Relaxed point defects in Ag3BiS3 (R3c)

Each is one defect in a periodic cell, named by the atoms that it adds and removes. Nearby atoms may have rearranged, and its site needn't be the most stable one. Unless it was free, the lattice is the bulk crystal's, which may come from another functional.

Pb in place of one Bi atom (Ag24Bi7PbS24, charge +1), loosely relaxed in r2SCAN:
56
Lattice="-5.6345 -9.7593 0 5.6345 -9.7593 0 0 -6.5062 11.6212" pbc="T T T"
S 2.061 -11.936 1.245
S -1.981 -11.78 1.173
S -0.108 -14.951 1.251
Ag 2.322 -9.328 1.298
Ag 1.105 -3.819 1.318
Pb 5.282 -10.332 1.672
Ag 1.576 -17.049 1.778
S -1.942 -5.833 2.397
S 0.129 -8.84 2.525
Bi -0.024 -12.745 2.623
Ag -2.697 -10.004 2.625
S 1.944 -5.557 2.735
Ag -1.222 -16.543 2.759
Ag 3.813 -13.08 2.761
Bi -0.056 -6.722 3.955
S -1.913 -18.398 4.202
S 1.827 -18.316 4.187
Ag 2.113 -15.238 4.213
S -5.536 -12.048 4.152
Ag 1.348 -10.121 4.182
Ag -3.161 -13.576 4.347
S 0.05 -15.128 5.507
S -1.833 -11.898 5.522
Ag -1.824 -9.137 5.512
Bi -0.037 -19.576 5.566
Ag 4.386 -13.453 5.617
S 2.055 -11.973 5.587
Ag -2.407 -16.472 5.656
Bi 0.075 -12.97 6.946
Ag 1.257 -16.605 6.986
S 0.123 -8.862 6.963
S 3.757 -15.286 7.057
S -3.717 -15.025 7.127
Ag 2.573 -10.127 7.111
Ag -3.609 -12.176 7.189
Ag -1.511 -10.086 8.397
Bi 0.089 -6.653 8.358
S -1.881 -18.272 8.504
S 1.994 -18.318 8.528
Ag -1.751 -15.556 8.511
S 0.047 -21.624 8.583
Ag 3.434 -13.318 8.562
S 1.85 -11.812 9.745
S -1.932 -12.119 9.809
Bi 0.035 -19.385 9.87
Ag 2.657 -16.317 9.872
S 0.213 -15.194 9.948
Ag -3.661 -18.724 10.123
Ag 1.454 -22.56 10.582
Bi 0.071 -12.937 11.239
S 0.449 -24.766 11.327
Ag 3.159 -20.016 11.332
S 3.982 -14.733 11.262
S -0.102 -8.945 11.404
Ag -2.125 -21.498 11.502
Ag -0.931 -16.545 11.542

Pb in place of one Bi atom (Ag48Bi15PbS48, charge -1), relaxed in r2SCAN:
112
Lattice="11.2691 -6.5062 -5.8106 -11.2691 -6.5062 -5.8106 0 13.0124 -5.8106" pbc="T T T"
Pb 0.003 -0.008 -16.188
Ag -1.862 -2.6 -14.72
Ag 3.179 -0.305 -14.731
Ag -1.338 2.906 -14.743
Bi 0.023 -6.495 -13.357
Bi -5.637 3.231 -13.359
Bi 5.6 3.26 -13.36
Ag 2.453 -3.534 -13.289
Ag -4.264 -0.344 -13.275
Ag 1.828 3.895 -13.292
S 0.069 -2.222 -13.241
S -1.944 1.057 -13.237
S 1.897 1.166 -13.233
Bi 0.007 -0.003 -11.879
Ag -1.87 -9.165 -11.844
Ag 3.176 -6.875 -11.778
Ag -1.328 -3.612 -11.788
S -3.679 -2.228 -11.812
S 3.768 -2.085 -11.81
Ag 3.813 0.631 -11.8
Ag -7.541 0.708 -11.786
Ag -2.47 2.962 -11.788
Ag 8.885 2.999 -11.848
S -0.089 4.297 -11.814
Ag -6.999 6.184 -11.842
Ag 4.368 6.191 -11.784
Ag 2.567 -10.118 -10.4
S 0.086 -8.735 -10.395
S -1.979 -5.493 -10.359
S 1.818 -5.353 -10.408
Bi -5.637 -3.256 -10.446
Bi 5.637 -3.266 -10.441
S 5.763 1.022 -10.362
S -5.545 1.097 -10.408
Ag -10.032 2.825 -10.411
S -7.602 4.288 -10.383
S 3.725 4.254 -10.418
S 7.517 4.443 -10.382
S -3.771 4.469 -10.358
Bi -0.003 6.506 -10.445
Ag 7.493 7.316 -10.378
Ag -4.377 -6.86 -10.338
Ag 1.889 -2.621 -10.329
Ag 8.147 -0.392 -10.326
Ag -3.218 -0.32 -10.338
Ag 1.324 2.942 -10.338
Ag -3.747 7.24 -10.342
Bi -0.025 -6.545 -9.011
Bi 5.673 3.243 -9.017
Bi -5.646 3.288 -9.006
S -3.69 -8.737 -8.918
S 3.738 -8.562 -8.916
Ag -7.544 -5.761 -8.851
Ag 3.66 -5.733 -8.862
Ag -2.452 -3.609 -8.861
Ag 8.804 -3.561 -8.9
S -0.073 -2.214 -8.908
Ag -6.839 -0.31 -8.891
Ag 4.322 -0.309 -8.884
S -9.289 1.039 -8.911
S 1.947 1.044 -8.906
S -1.875 1.165 -8.913
S 9.418 1.17 -8.929
Ag -1.907 3.912 -8.867
Ag 3.154 6.074 -8.891
S 5.554 7.521 -8.904
S -5.722 7.56 -8.924
Ag -1.305 9.42 -8.894
S -5.52 -5.463 -7.494
S 5.678 -5.442 -7.525
Ag 1.333 -3.606 -7.455
S -7.554 -2.196 -7.517
S 3.682 -2.204 -7.462
S -3.762 -2.08 -7.462
S 7.485 -2.033 -7.49
Bi 0 -0.006 -7.531
Ag -3.791 0.679 -7.462
Ag 2.457 2.965 -7.461
S 0.074 4.298 -7.472
S -1.982 7.518 -7.49
S 1.873 7.647 -7.524
Ag -3.173 -6.873 -7.412
Ag 8.112 -6.936 -7.431
Ag -10.046 -3.581 -7.448
Ag 7.533 0.72 -7.426
Ag -4.365 6.184 -7.413
Ag 1.957 10.52 -7.44
S -9.277 -5.433 -6.087
S 9.341 -5.328 -6.094
Bi -5.642 -3.265 -6.113
Bi 5.648 -3.253 -6.12
Bi -0.011 6.522 -6.125
S -0.042 10.752 -6.091
S 1.955 -5.481 -6
S -1.858 -5.331 -6.03
Ag -1.9 -2.57 -5.959
S -5.728 1.039 -6.007
S 5.554 1.054 -6.022
Ag -1.291 2.938 -5.97
S -3.696 4.273 -6.025
S 3.779 4.445 -6.016
Ag 3.194 -0.348 -5.945
S 0.069 -2.194 -4.563
S -1.941 1.047 -4.565
S 1.856 1.166 -4.565
Ag 2.435 -3.589 -4.51
Ag -4.314 -0.304 -4.519
Ag 1.911 3.925 -4.517
S -3.724 -2.246 -3.139
S 3.811 -2.079 -3.149
Bi -0.009 0.004 -3.146
S -0.076 4.334 -3.138

Pb in place of one Bi atom (Ag48Bi15PbS48, atomic moments summing to 0.8 μB), relaxed in r2SCAN:
112
Lattice="11.2691 -6.5062 -5.8106 -11.2691 -6.5062 -5.8106 0 13.0124 -5.8106" pbc="T T T"
Pb 0.004 -0.008 -16.182
Ag -1.827 -2.595 -14.766
Ag 3.137 -0.278 -14.781
Ag -1.339 2.869 -14.782
Bi 0.015 -6.481 -13.361
Bi -5.624 3.235 -13.363
Bi 5.598 3.259 -13.358
Ag 2.438 -3.49 -13.324
Ag -4.26 -0.355 -13.296
Ag 1.803 3.862 -13.306
S 0.066 -2.216 -13.239
S -1.958 1.056 -13.236
S 1.885 1.17 -13.237
Ag -1.857 -9.218 -11.86
Bi -0.001 0.003 -11.876
Ag 8.893 3.005 -11.853
Ag 3.167 -6.862 -11.791
Ag -1.354 -3.598 -11.795
S -3.685 -2.228 -11.812
S 3.76 -2.08 -11.809
Ag 3.791 0.624 -11.799
Ag -7.539 0.698 -11.798
Ag -2.462 2.957 -11.777
S -0.103 4.307 -11.819
Ag -7.018 6.19 -11.842
Ag 4.315 6.169 -11.832
Ag 2.546 -10.123 -10.395
S 0.089 -8.747 -10.408
S -1.984 -5.496 -10.37
S 1.817 -5.354 -10.406
Bi -5.645 -3.268 -10.445
Bi 5.642 -3.254 -10.442
S 5.75 1.032 -10.375
S -5.557 1.099 -10.406
Ag -10.052 2.861 -10.4
Ag 1.332 2.953 -10.355
S -7.624 4.293 -10.392
S 3.718 4.262 -10.404
S -3.786 4.473 -10.373
S 7.525 4.455 -10.397
Bi -0.02 6.516 -10.445
Ag 7.509 7.284 -10.362
Ag -4.36 -6.874 -10.349
Ag 1.874 -2.623 -10.341
Ag -3.222 -0.311 -10.349
Ag 8.115 -0.339 -10.346
Ag -3.77 7.23 -10.334
Bi -0.028 -6.557 -9.023
Bi -5.662 3.296 -9.008
Bi 5.684 3.253 -9.023
S -3.659 -8.731 -8.906
S 3.723 -8.576 -8.916
Ag 3.667 -5.76 -8.876
Ag -2.441 -3.619 -8.856
Ag 8.812 -3.598 -8.856
S -0.086 -2.212 -8.914
Ag -6.894 -0.295 -8.91
Ag 4.298 -0.3 -8.896
S 1.942 1.047 -8.918
S -9.304 1.064 -8.926
S -1.886 1.177 -8.916
S 9.398 1.191 -8.92
Ag -1.918 3.929 -8.878
Ag 3.175 6.097 -8.889
S -5.743 7.548 -8.913
S 5.562 7.528 -8.914
Ag -7.608 -5.763 -8.792
Ag -1.294 9.456 -8.844
S -5.542 -5.451 -7.484
S 5.679 -5.463 -7.528
Ag 1.336 -3.59 -7.453
S -7.575 -2.183 -7.521
S 3.683 -2.205 -7.464
S -3.759 -2.079 -7.466
S 7.491 -2.046 -7.481
Bi -0.008 0 -7.54
Ag -3.793 0.668 -7.454
Ag 2.447 2.966 -7.464
S 0.066 4.303 -7.477
S -1.976 7.523 -7.481
S 1.883 7.66 -7.529
Ag 8.117 -6.956 -7.439
Ag -3.199 -6.824 -7.435
Ag -10.077 -3.553 -7.441
Ag 7.523 0.69 -7.428
Ag -4.354 6.184 -7.427
Ag 1.969 10.528 -7.442
S -9.293 -5.422 -6.094
S 9.339 -5.354 -6.085
Bi 5.648 -3.271 -6.116
Bi -5.656 -3.245 -6.115
Bi 0.006 6.531 -6.123
S -0.043 10.769 -6.104
S 1.947 -5.473 -6
S -1.883 -5.312 -6.016
S 5.544 1.036 -6.017
S -5.736 1.051 -6.008
Ag -1.308 2.933 -5.975
S -3.682 4.286 -6.022
S 3.771 4.439 -6.016
Ag -1.909 -2.537 -5.936
Ag 3.171 -0.363 -5.932
S -1.952 1.045 -4.55
S 1.846 1.171 -4.56
Ag 2.423 -3.563 -4.523
S 0.07 -2.186 -4.541
Ag -4.31 -0.295 -4.523
Ag 1.887 3.897 -4.533
S -3.727 -2.261 -3.157
S 3.823 -2.069 -3.156
S -0.097 4.354 -3.155
Bi -0.013 0.014 -3.13
